Relaxed structures: R3m BaTiO3(11-20) on P-4m2 HgCdTe2(100) [zincblende (110)]

4 cells of BaTiO3(11-20) on 3 of HgCdTe2(100), with [1-10-1] along [011]; the film is strained by +0.2% and −0.2% in the plane and +0.4% along its normal. The learned potential PET-MAD placed the film on the substrate, for up to three pairs of terminations. DFT then relaxed up to 6 Å on each side of the interface, with the rest of the substrate held and the rest of the film rigid, and the same atoms of each slab alone.

The interface (28 Ba, 15 Cd, 15 Hg, 84 O, 30 Te and 28 Ti atoms), relaxed in r2SCAN+rVV10:
200
Lattice="4.6089 6.5552 0 -9.2178 6.5552 0 0 0 56" pbc="T T F"
Te -2.307 4.779 6.854
Te 2.302 4.779 6.854
Te -2.307 11.334 6.854
Hg -4.61 6.106 7.653
Hg -0.001 6.106 7.653
Hg -4.61 12.661 7.653
Cd -2.302 3.359 9.295
Cd 2.307 3.359 9.295
Cd -2.302 9.914 9.295
Te 0.002 1.704 9.397
Te -4.607 8.259 9.397
Te 0.002 8.259 9.397
Hg 0 0 11.677
Te -2.304 4.909 11.677
Te 2.304 4.909 11.677
Hg -4.609 6.555 11.677
Hg 0 6.555 11.677
Te -2.304 11.464 11.677
Te 0 1.646 13.981
Cd -2.304 3.278 13.981
Cd 2.304 3.278 13.981
Te -4.609 8.201 13.981
Te 0 8.201 13.981
Cd -2.304 9.833 13.981
Hg 0 0 16.286
Te -2.304 4.909 16.286
Te 2.304 4.909 16.286
Hg -4.609 6.555 16.286
Hg 0 6.555 16.286
Te -2.304 11.464 16.286
Te 0 1.646 18.59
Cd -2.304 3.278 18.59
Cd 2.304 3.278 18.59
Te -4.609 8.201 18.59
Te 0 8.201 18.59
Cd -2.304 9.833 18.59
Hg 0 0 20.895
Te -2.304 4.909 20.895
Te 2.304 4.909 20.895
Hg -4.609 6.555 20.895
Hg 0 6.555 20.895
Te -2.304 11.464 20.895
Te 0 1.646 23.199
Cd -2.304 3.278 23.199
Cd 2.304 3.278 23.199
Te -4.609 8.201 23.199
Te 0 8.201 23.199
Cd -2.304 9.833 23.199
Te -2.251 5.185 25.318
Hg -4.792 6.438 25.405
Hg 4.478 6.46 25.383
Te 2.29 4.75 25.577
Hg 0.228 6.662 25.57
Te -2.411 11.311 25.629
Te -0.209 1.562 27.552
Cd -2.114 3.678 27.598
Cd -2.186 9.311 27.678
Cd -7.022 9.396 27.66
Te 0.382 8.248 27.929
Te -4.661 7.843 27.955
O -1.844 4.805 29.574
O 1.194 3.241 29.687
O 3.034 6.394 29.877
O -1.782 9.901 29.854
Ba 0.684 5.648 30.517
Ba -1.553 2.348 30.77
Ba -6.158 5.726 30.878
O -3.954 3.95 31.012
Ti -2.534 5.601 31.044
O -8.36 7.303 31.045
O -1.596 7.251 30.967
Ti -0.602 9.131 30.997
Ti 4.012 5.741 31.133
Ba -3.867 8.942 31.088
Ti -7.445 9.019 31.158
O -5.953 10.538 31.174
O -3.913 6.465 32.244
O 0.836 8.014 32.264
O 0.741 3.245 32.41
O -1.532 4.823 32.371
O -6.098 8.082 32.387
O -3.647 11.36 32.355
O -1.495 9.675 32.503
O 3.136 6.468 32.555
Ti 1.727 7.267 33.717
O -1.511 2.442 33.778
Ba -3.887 4.005 33.794
O -6.096 5.673 33.817
O 0.767 5.679 33.802
Ba -8.488 7.278 33.846
Ti -5.103 7.26 33.782
Ba -1.586 7.283 33.802
O -3.814 8.958 33.818
Ti -2.798 10.575 33.818
Ti -0.497 3.976 33.857
Ba -6.186 10.58 33.861
O 0.778 8.119 35.148
O 0.772 3.193 35.23
O -1.511 4.827 35.194
O -3.796 6.453 35.217
O -6.125 8.1 35.186
O -3.813 11.391 35.189
O 3.103 6.46 35.286
O -1.509 9.749 35.271
Ba -1.597 2.373 36.631
O -3.793 4.039 36.631
Ti -2.829 5.64 36.636
Ba -6.206 5.651 36.631
Ba 0.708 5.651 36.631
O -8.402 7.316 36.631
O -1.488 7.317 36.631
Ti -7.438 8.917 36.636
Ba -3.901 8.928 36.631
Ti -0.525 8.917 36.636
O -6.097 10.594 36.631
Ti -5.134 12.195 36.636
O 0.801 3.188 38.035
O -3.807 6.466 38.035
O 3.106 6.466 38.035
O -1.503 9.744 38.035
O -1.498 4.821 38.072
O -6.107 8.098 38.072
O 0.807 8.098 38.072
O -3.802 11.376 38.072
O -1.488 2.4 39.468
Ba -3.901 4.012 39.468
Ti -0.525 4.001 39.472
O -6.097 5.678 39.468
O 0.816 5.678 39.468
Ba -8.51 7.289 39.468
Ti -5.134 7.278 39.472
Ba -1.597 7.289 39.468
Ti 1.779 7.278 39.472
O -3.793 8.955 39.468
Ba -6.206 10.567 39.468
Ti -2.829 10.556 39.472
O 0.807 3.182 40.909
O -1.503 4.827 40.872
O -3.802 6.46 40.909
O 3.111 6.46 40.909
O -6.112 8.105 40.872
O 0.801 8.105 40.872
O -1.498 9.737 40.909
O -3.808 11.382 40.872
Ba -1.597 2.373 42.305
O -3.793 4.039 42.305
Ti -2.829 5.64 42.309
Ba -6.206 5.651 42.305
Ba 0.708 5.651 42.305
O -8.402 7.316 42.305
O -1.488 7.317 42.305
Ti -7.438 8.917 42.309
Ba -3.901 8.928 42.305
Ti -0.525 8.917 42.309
O -6.097 10.594 42.305
Ti -5.134 12.195 42.309
O 0.801 3.188 43.709
O -1.498 4.821 43.746
O -3.807 6.466 43.709
O 3.106 6.466 43.709
O -6.107 8.098 43.746
O 0.807 8.098 43.746
O -1.503 9.744 43.709
O -3.802 11.376 43.746
Ba -3.885 4.008 45.108
Ba -8.494 7.286 45.108
Ba -1.581 7.286 45.108
Ba -6.189 10.563 45.108
O -1.505 2.409 45.161
Ti -0.536 4.009 45.166
O -6.114 5.687 45.161
O 0.799 5.687 45.161
Ti -5.145 7.287 45.166
Ti 1.768 7.287 45.166
O -3.81 8.964 45.161
Ti -2.841 10.564 45.166
O 0.811 3.17 46.468
O -3.798 6.448 46.468
O 3.115 6.448 46.468
O -1.493 9.726 46.468
O -1.421 4.769 46.628
O -6.03 8.046 46.628
O 0.883 8.046 46.628
O -3.726 11.324 46.628
Ti 1.709 2.492 47.879
Ti -2.9 5.77 47.879
Ti 4.014 5.77 47.879
Ti -0.595 9.047 47.879
O -3.733 3.963 47.957
O -8.342 7.24 47.957
O -1.429 7.24 47.957
O -6.038 10.518 47.957
Ba -1.562 2.373 48.111
Ba -6.171 5.651 48.111
Ba 0.742 5.651 48.111
Ba -3.866 8.928 48.111
O 0.749 3.213 49.138
O -3.86 6.49 49.138
O 3.054 6.49 49.138
O -1.555 9.768 49.138

The strained slab of R3m BaTiO3(11-20) alone (28 Ba, 84 O and 28 Ti atoms), relaxed in r2SCAN+rVV10:
140
Lattice="4.6089 6.5552 0 -9.2178 6.5552 0 0 0 33.6" pbc="T T F"
O 0.733 3.203 7.145
O -3.877 6.481 7.146
O 3.036 6.481 7.146
O -1.572 9.758 7.145
Ba -1.554 2.365 8.186
Ba -6.162 5.643 8.187
Ba 0.751 5.643 8.187
Ba -3.858 8.92 8.186
O -3.745 3.936 8.316
O -8.354 7.213 8.316
O -1.44 7.213 8.316
O -6.049 10.491 8.316
Ti 1.729 2.509 8.386
Ti -2.88 5.786 8.386
Ti 4.033 5.786 8.386
Ti -0.575 9.064 8.386
O -1.42 4.746 9.642
O -6.029 8.024 9.642
O 0.885 8.024 9.642
O -3.725 11.302 9.642
O 0.824 3.156 9.809
O -3.785 6.434 9.809
O 3.128 6.434 9.809
O -1.481 9.711 9.809
O -1.501 2.391 11.111
Ti -0.529 4.006 11.111
O -6.11 5.669 11.111
O 0.804 5.669 11.111
Ti -5.138 7.284 11.111
Ti 1.776 7.284 11.111
O -3.805 8.946 11.111
Ti -2.833 10.561 11.111
Ba -3.875 4.002 11.157
Ba -8.484 7.279 11.157
Ba -1.571 7.279 11.157
Ba -6.18 10.557 11.157
O -1.514 4.824 12.496
O -6.122 8.101 12.496
O 0.791 8.101 12.496
O -3.818 11.379 12.496
O 0.801 3.177 12.589
O -3.808 6.454 12.589
O 3.106 6.454 12.589
O -1.503 9.732 12.589
Ba -1.597 2.369 13.961
O -3.794 4.035 13.96
Ba -6.206 5.647 13.961
Ti -2.83 5.636 13.965
Ba 0.707 5.647 13.961
O -8.403 7.313 13.96
O -1.489 7.313 13.96
Ti -7.439 8.913 13.965
Ba -3.902 8.924 13.961
Ti -0.526 8.913 13.965
O -6.098 10.59 13.96
Ti -5.135 12.191 13.965
O 0.801 3.184 15.365
O -1.499 4.817 15.402
O -3.808 6.462 15.365
O 3.105 6.462 15.365
O -6.108 8.095 15.402
O 0.806 8.095 15.402
O -1.504 9.74 15.365
O -3.803 11.372 15.402
O -1.489 2.396 16.797
Ba -3.902 4.008 16.798
Ti -0.526 3.997 16.802
O -6.098 5.674 16.797
O 0.815 5.674 16.797
Ba -8.511 7.285 16.798
Ti -5.135 7.274 16.802
Ba -1.597 7.285 16.798
Ti 1.779 7.274 16.802
O -3.794 8.951 16.797
Ba -6.206 10.563 16.798
Ti -2.83 10.552 16.802
O 0.806 3.178 18.239
O -1.504 4.823 18.202
O -3.803 6.456 18.239
O 3.11 6.456 18.239
O -6.113 8.101 18.202
O 0.801 8.101 18.202
O -1.499 9.733 18.239
O -3.808 11.379 18.202
Ba -1.597 2.369 19.635
O -3.794 4.035 19.634
Ba -6.206 5.647 19.635
Ti -2.83 5.636 19.639
Ba 0.707 5.647 19.635
O -8.403 7.313 19.634
O -1.489 7.313 19.634
Ti -7.439 8.913 19.639
Ba -3.902 8.924 19.635
Ti -0.526 8.913 19.639
O -6.098 10.59 19.634
Ti -5.135 12.191 19.639
O 0.801 3.184 21.039
O -3.808 6.462 21.039
O 3.105 6.462 21.039
O -1.504 9.74 21.039
O -1.499 4.817 21.076
O -6.108 8.095 21.076
O 0.806 8.095 21.076
O -3.803 11.372 21.076
Ba -3.886 4.004 22.438
Ba -8.495 7.282 22.438
Ba -1.581 7.282 22.438
Ba -6.19 10.56 22.438
O -1.506 2.405 22.491
Ti -0.537 4.005 22.495
O -6.115 5.683 22.491
O 0.798 5.683 22.491
Ti -5.146 7.283 22.495
Ti 1.767 7.283 22.495
O -3.811 8.96 22.491
Ti -2.842 10.56 22.495
O 0.81 3.166 23.798
O -3.799 6.444 23.798
O 3.115 6.444 23.798
O -1.494 9.722 23.798
O -1.422 4.765 23.958
O -6.031 8.042 23.958
O 0.882 8.042 23.958
O -3.726 11.32 23.958
Ti 1.708 2.488 25.209
Ti -2.901 5.766 25.209
Ti 4.013 5.766 25.209
Ti -0.596 9.044 25.209
O -3.734 3.959 25.287
O -8.343 7.236 25.287
O -1.43 7.236 25.287
O -6.039 10.514 25.287
Ba -1.563 2.369 25.44
Ba -6.172 5.647 25.44
Ba 0.742 5.647 25.44
Ba -3.867 8.925 25.44
O 0.748 3.209 26.467
O -3.861 6.486 26.467
O 3.053 6.486 26.467
O -1.556 9.764 26.467

The interface (28 Ba, 15 Cd, 15 Hg, 84 O, 30 Te and 28 Ti atoms), relaxed in r2SCAN+rVV10:
200
Lattice="4.6089 6.5552 0 -9.2178 6.5552 0 0 0 56" pbc="T T F"
Te 0.003 1.511 6.694
Te -4.606 8.066 6.694
Te 0.003 8.066 6.694
Cd -2.301 2.846 7.514
Cd -6.91 9.401 7.514
Cd -2.301 9.401 7.514
Hg 0.003 0.12 9.117
Hg -4.606 6.675 9.117
Hg 0.003 6.675 9.117
Te -6.912 4.975 9.285
Te -2.304 4.975 9.285
Te 2.305 4.975 9.285
Te 0 1.646 11.539
Cd -2.304 3.278 11.539
Cd 2.304 3.278 11.539
Te -4.609 8.201 11.539
Te 0 8.201 11.539
Cd -2.304 9.833 11.539
Hg 0 0 13.844
Te -2.304 4.909 13.844
Te 2.304 4.909 13.844
Hg -4.609 6.555 13.844
Hg 0 6.555 13.844
Te -2.304 11.464 13.844
Te 0 1.646 16.148
Cd -2.304 3.278 16.148
Cd 2.304 3.278 16.148
Te -4.609 8.201 16.148
Te 0 8.201 16.148
Cd -2.304 9.833 16.148
Hg 0 0 18.453
Te -2.304 4.909 18.453
Te 2.304 4.909 18.453
Hg -4.609 6.555 18.453
Hg 0 6.555 18.453
Te -2.304 11.464 18.453
Te 0 1.646 20.757
Cd -2.304 3.278 20.757
Cd 2.304 3.278 20.757
Te -4.609 8.201 20.757
Te 0 8.201 20.757
Cd -2.304 9.833 20.757
Hg 0 0 23.061
Te -2.304 4.909 23.061
Te 2.304 4.909 23.061
Hg -4.609 6.555 23.061
Hg 0 6.555 23.061
Te -2.304 11.464 23.061
Te -0.004 1.825 25.172
Te -0.111 8.335 25.326
Cd -6.748 9.736 25.291
Cd -2.37 3.326 25.402
Te -4.536 8.045 25.482
Cd -2.477 10.001 25.541
Hg 4.425 6.309 26.922
Hg 0.086 6.136 26.957
Te 2.327 4.714 27.584
Hg -4.591 6.088 27.627
Te -2.146 4.7 27.835
Te -2.548 11.553 27.913
O -3.947 6.747 29.806
O 3.198 6.61 29.943
O 0.906 3.164 29.988
O -1.25 9.674 30.073
Ba -8.338 7.313 30.983
Ba -1.472 7.278 30.966
Ba -6.005 10.648 31.009
Ba -3.696 4.086 31.068
O 0.776 5.769 31.106
O -1.528 2.508 31.199
Ti -0.093 3.906 31.196
O -6.105 5.762 31.194
Ti 2.188 7.225 31.218
O -3.776 9.116 31.175
Ti -2.376 10.425 31.193
Ti -4.814 7.217 31.275
O 0.722 8.245 32.442
O -6.138 8.255 32.423
O -1.521 4.962 32.511
O -3.847 11.536 32.493
O 0.824 3.286 32.636
O -3.754 6.54 32.559
O 3.108 6.544 32.62
O -1.512 9.854 32.691
O -3.77 4.045 33.937
O -8.378 7.332 33.932
Ti -7.069 9.003 33.946
Ti -0.155 8.983 33.927
O -6.081 10.591 33.939
Ti -4.739 12.269 33.933
Ba -1.4 2.432 33.982
Ba -6.015 5.699 33.996
Ti -2.433 5.7 33.955
Ba 0.899 5.715 33.972
O -1.477 7.321 33.951
Ba -3.701 8.997 33.983
O -1.454 4.888 35.338
O -6.071 8.169 35.309
O 0.844 8.166 35.314
O -3.761 11.448 35.327
O 0.848 3.256 35.406
O -3.779 6.538 35.402
O 3.139 6.539 35.414
O -1.464 9.813 35.427
O -1.481 2.4 36.786
Ba -3.678 4.066 36.786
Ti -0.141 4.077 36.79
O -6.09 5.678 36.786
O 0.823 5.678 36.786
Ba -8.287 7.344 36.786
Ba -1.373 7.344 36.786
Ti -4.75 7.355 36.79
Ti 2.164 7.355 36.79
O -3.786 8.956 36.786
Ba -5.982 10.621 36.786
Ti -2.445 10.632 36.79
O 0.837 3.251 38.19
O -1.472 4.896 38.227
O -3.771 6.528 38.19
O 3.142 6.528 38.19
O -6.081 8.174 38.227
O 0.832 8.174 38.227
O -1.467 9.806 38.19
O -3.776 11.451 38.227
Ba -1.373 2.428 39.623
O -3.786 4.039 39.623
Ba -5.982 5.705 39.623
Ti -2.445 5.716 39.627
Ba 0.931 5.705 39.623
O -8.395 7.317 39.623
O -1.481 7.317 39.623
Ti -7.054 8.994 39.627
Ba -3.678 8.983 39.623
Ti -0.141 8.994 39.627
O -6.09 10.594 39.623
Ti -4.749 12.271 39.627
O -1.467 4.89 41.027
O -6.076 8.167 41.027
O 0.837 8.167 41.027
O -3.771 11.445 41.027
O 0.832 3.257 41.064
O -3.776 6.535 41.064
O 3.137 6.535 41.064
O -1.472 9.812 41.064
O -1.481 2.4 42.46
Ba -3.678 4.066 42.46
Ti -0.141 4.077 42.464
O -6.09 5.678 42.46
O 0.823 5.678 42.46
Ba -8.287 7.344 42.46
Ba -1.373 7.344 42.46
Ti -4.75 7.355 42.464
Ti 2.164 7.355 42.464
O -3.786 8.956 42.46
Ba -5.982 10.621 42.46
Ti -2.445 10.632 42.464
O 0.837 3.251 43.864
O -1.472 4.896 43.901
O -3.771 6.528 43.864
O 3.142 6.528 43.864
O -6.081 8.174 43.901
O 0.832 8.174 43.901
O -1.467 9.806 43.864
O -3.776 11.451 43.901
Ba -1.389 2.431 45.263
O -3.769 4.03 45.316
Ba -5.998 5.708 45.263
Ti -2.434 5.708 45.32
Ba 0.915 5.708 45.263
O -8.378 7.308 45.316
O -1.464 7.308 45.316
Ti -7.042 8.985 45.32
Ba -3.694 8.986 45.263
Ti -0.129 8.985 45.32
O -6.073 10.585 45.316
Ti -4.738 12.263 45.32
O 0.828 3.269 46.623
O -3.781 6.546 46.623
O 3.132 6.546 46.623
O -1.477 9.824 46.623
O -1.549 4.948 46.783
O -6.158 8.226 46.783
O 0.756 8.226 46.783
O -3.853 11.503 46.783
Ti -0.07 3.947 48.034
Ti -4.679 7.224 48.034
Ti 2.234 7.224 48.034
Ti -2.375 10.502 48.034
O -1.541 2.477 48.112
O -6.15 5.754 48.112
O 0.763 5.754 48.112
O -3.845 9.032 48.112
Ba -3.712 4.066 48.266
Ba -8.321 7.343 48.266
Ba -1.408 7.344 48.266
Ba -6.017 10.621 48.266
O 0.89 3.227 49.292
O -3.719 6.504 49.292
O 3.194 6.504 49.292
O -1.415 9.782 49.292
